Relaxed structures from a DFT study of Br on Se's site at the intrinsic stacking fault on (111) in ZnSe (F-43m)

They can include metastable forms and reference structures, such as a clean host or a free molecule. Learned potentials proposed many of the starting structures, and made any amorphous part.

A guest at one site (BrSe95Zn96, charge +1), relaxed in r2SCAN:
192
Lattice="12.0207 -6.9402 0 0 13.8803 0 0 0 26.1967" pbc="T T T"
Zn 10.002 -3.461 0.013
Zn 6.026 3.479 0.013
Zn 2.004 10.393 0.013
Zn 4.204 -0.113 0.072
Zn 2.004 3.697 0.072
Zn 11.825 6.827 0.072
Se 6.007 -3.469 2.443
Se 10.008 -3.464 2.45
Se 8.012 0.003 2.443
Se 6.02 3.476 2.45
Se 10.02 3.471 2.443
Se -0.001 6.938 2.443
Se 4.008 6.938 2.443
Se 8.016 6.943 2.443
Se 2.004 10.4 2.45
Se 0.005 0.003 2.466
Se 4.002 0.003 2.466
Se 2.004 3.465 2.466
Zn 11.998 -4.613 3.281
Zn 6.023 -1.164 3.284
Zn 10.015 -1.148 3.276
Zn 4.03 2.327 3.281
Zn 8.022 2.312 3.276
Zn 12.016 2.308 3.276
Zn 2.004 5.799 3.284
Zn 6.013 5.792 3.276
Zn 10.005 5.777 3.284
Zn 4.012 9.248 3.276
Zn 8.006 9.253 3.276
Zn 2.004 12.697 3.281
Se 8.012 -4.626 5.718
Se 2.004 -1.157 5.719
Se 6.01 -1.156 5.722
Se 10.016 -1.155 5.718
Se -0.001 2.314 5.719
Se 4.008 2.314 5.719
Se 8.016 2.314 5.718
Se 2.004 5.784 5.722
Se 6.012 5.785 5.718
Se 10.018 5.784 5.722
Se 0 9.253 5.718
Se 4.007 9.253 5.718
Zn 10.014 -5.782 6.542
Zn 8.015 -2.314 6.543
Zn 12.018 -2.31 6.542
Zn 2.004 1.157 6.541
Zn 6.014 1.158 6.542
Zn 10.017 1.157 6.544
Zn 4.01 4.63 6.543
Zn 8.013 4.627 6.543
Zn 2.004 8.099 6.543
Zn 6.011 8.097 6.544
Zn -0.001 11.564 6.542
Zn 4.008 11.564 6.543
Se 10.018 -5.783 8.988
Se 4.007 -2.313 8.988
Se 8.014 -2.313 8.988
Se 2.004 1.157 8.986
Se 6.01 1.158 8.988
Se 10.017 1.157 8.989
Se 0 4.627 8.988
Se 4.007 4.627 8.988
Se 8.014 4.627 8.988
Se 2.004 8.097 8.988
Se 6.011 8.097 8.989
Se 0.001 11.567 8.988
Zn 6.011 -3.469 9.811
Zn 10.017 -3.469 9.812
Zn 0 0 9.81
Zn 4.007 0.001 9.81
Zn 8.014 0.001 9.811
Zn 2.004 3.471 9.81
Zn 6.011 3.471 9.812
Zn 10.018 3.471 9.811
Zn 0 6.941 9.811
Zn 4.007 6.941 9.811
Zn 8.014 6.941 9.811
Zn 2.004 10.41 9.812
Se 6.01 -3.469 12.267
Se 10.017 -3.47 12.267
Se 0 0.001 12.266
Se 4.007 0.001 12.266
Se 8.014 0.001 12.267
Se 2.004 3.47 12.266
Se 6.01 3.471 12.267
Se 10.018 3.471 12.267
Se 0 6.94 12.267
Se 4.007 6.94 12.267
Se 8.014 6.941 12.267
Se 2.004 10.411 12.267
Zn 10.018 -5.783 13.087
Zn 4.007 -2.313 13.087
Zn 8.014 -2.313 13.087
Zn 2.004 1.157 13.087
Zn 6.01 1.157 13.087
Zn 10.017 1.157 13.086
Zn 0 4.627 13.087
Zn 4.007 4.627 13.087
Zn 8.014 4.627 13.086
Zn 2.004 8.097 13.086
Zn 6.01 8.097 13.086
Zn 0 11.568 13.087
Se 10.018 -5.783 15.548
Se 4.007 -2.313 15.548
Se 8.013 -2.313 15.547
Se 2.004 1.157 15.548
Se 6.01 1.157 15.548
Se 10.017 1.157 15.546
Se 0 4.627 15.548
Se 4.007 4.627 15.548
Se 8.014 4.628 15.547
Se 2.004 8.097 15.547
Se 6.01 8.097 15.546
Se 0 11.568 15.548
Zn 6.011 -3.47 16.357
Zn 10.017 -3.469 16.355
Zn 0 0 16.357
Zn 4.007 0 16.357
Zn 8.015 0.001 16.357
Zn 2.004 3.471 16.357
Zn 6.011 3.471 16.355
Zn 10.017 3.47 16.357
Zn 0 6.941 16.357
Zn 4.008 6.941 16.357
Zn 8.013 6.941 16.357
Zn 2.004 10.41 16.355
Se 6.011 -3.471 18.816
Se 10.013 -3.467 18.816
Se 0 0 18.82
Se 4.007 0 18.82
Se 8.015 0.001 18.816
Se 2.004 3.471 18.82
Se 6.015 3.473 18.815
Se 10.017 3.469 18.816
Se -0.001 6.941 18.816
Se 4.008 6.941 18.816
Se 8.013 6.941 18.816
Se 2.004 10.406 18.815
Zn 12.014 -4.622 19.609
Zn 6.014 -1.158 19.617
Zn 10.018 -1.154 19.624
Zn 4.014 2.318 19.609
Zn 8.015 2.313 19.624
Zn 12.019 2.313 19.624
Zn 2.004 5.788 19.617
Zn 6.01 5.786 19.624
Zn 10.014 5.782 19.617
Zn 4.009 9.253 19.624
Zn 8.013 9.253 19.624
Zn 2.004 12.716 19.609
Se 8.013 -4.627 22.088
Se 12 -4.614 22.088
Se 6.021 -1.162 22.083
Se 10.018 -1.155 22.088
Se 4.028 2.326 22.087
Se 8.015 2.313 22.088
Se 2.004 5.796 22.083
Se 6.01 5.785 22.088
Se 10.007 5.778 22.083
Se -0.001 9.254 22.088
Se 4.008 9.254 22.088
Se 2.004 12.7 22.087
Zn 2.004 1.157 22.661
Zn 4.03 -2.318 22.891
Zn 8.023 -2.318 22.906
Zn 6.027 1.14 22.891
Zn 10.017 1.157 22.901
Zn 8.005 4.622 22.906
Zn 11.997 4.622 22.891
Zn 0.007 4.65 22.891
Zn 4 4.65 22.891
Zn 2.004 8.108 22.906
Zn 6.011 8.097 22.901
Zn 10.001 8.08 22.891
Se 10.003 -5.769 25.354
Se 8.012 -2.312 25.363
Se 12.001 -2.307 25.354
Br 2.004 1.157 25.367
Se 6.025 1.172 25.354
Se 10.017 1.157 25.359
Se 4.027 4.633 25.354
Se 8.016 4.629 25.363
Se 2.004 8.095 25.363
Se 6.011 8.097 25.359
Se 0.005 11.547 25.354
Se 4.002 11.547 25.354
Zn 8.029 -0.003 26.194
Zn 12.016 0.016 26.194
Zn 10.007 3.459 26.194
Zn 7.999 6.937 26.194
Zn 4.012 6.956 26.194
Zn 6.021 10.399 26.194
